Crystal record: Sc2AlSb3 (P-6m2)

The formula and the starting structure were drawn at random, so another structure may well be more stable.

We optimised the atoms and lattice with plane-wave PBEsol in GPAW, keeping the symmetry. For comparison we relaxed it with the machine-learned potential PET-OMat-S.

Computing times, on virtual CPUs of a shared server
Method | k-points | One run
PBEsol (GPAW) | 10×10×4 | 3 min on 2 CPUs
r2SCAN (VASP) | 10×10×4 | not given
PET-OMat-S | n/a | under 1 s on 1 CPU
One run is the wall time to compute the 6-atom cell from scratch, at fixed geometry with those k-points, plus any analysis of its bands, orbitals and charges, which differs between methods.

A machine-learned potential finds that this structure, once disturbed, distorts and gains at least 69 meV per atom. The density of states is a broadened average over interpolated bands, and can be 20% or more from the value at the Fermi level itself.

data_Sc2AlSb3
_symmetry_space_group_name_H-M 'P-6m2'
_symmetry_Int_Tables_number 187
_cell_length_a 4.132
_cell_length_b 4.132
_cell_length_c 9.881
_cell_angle_alpha 90
_cell_angle_beta 90
_cell_angle_gamma 120
loop_
_atom_site_label
_atom_site_fract_x
_atom_site_fract_y
_atom_site_fract_z
Al1 0.6667 0.3333 0.5
Sc1 0.6667 0.3333 0.1721
Sb1 0.3333 0.6667 0.3335
Sb2 0 0 0

At 0 K, PET-OMat-S finds it unstable against strain.

Method | Formation energy (eV/atom) | Volume per atom (Å³) | Density of states at E_F (states/eV per atom)
PBEsol | −0.548 | 24.35 | 0.32
PET-OMat-S | −0.493 | 25.47 | n/a

It has no band gap in PBEsol, and the states at the Fermi level are mainly Sc d and Sb p.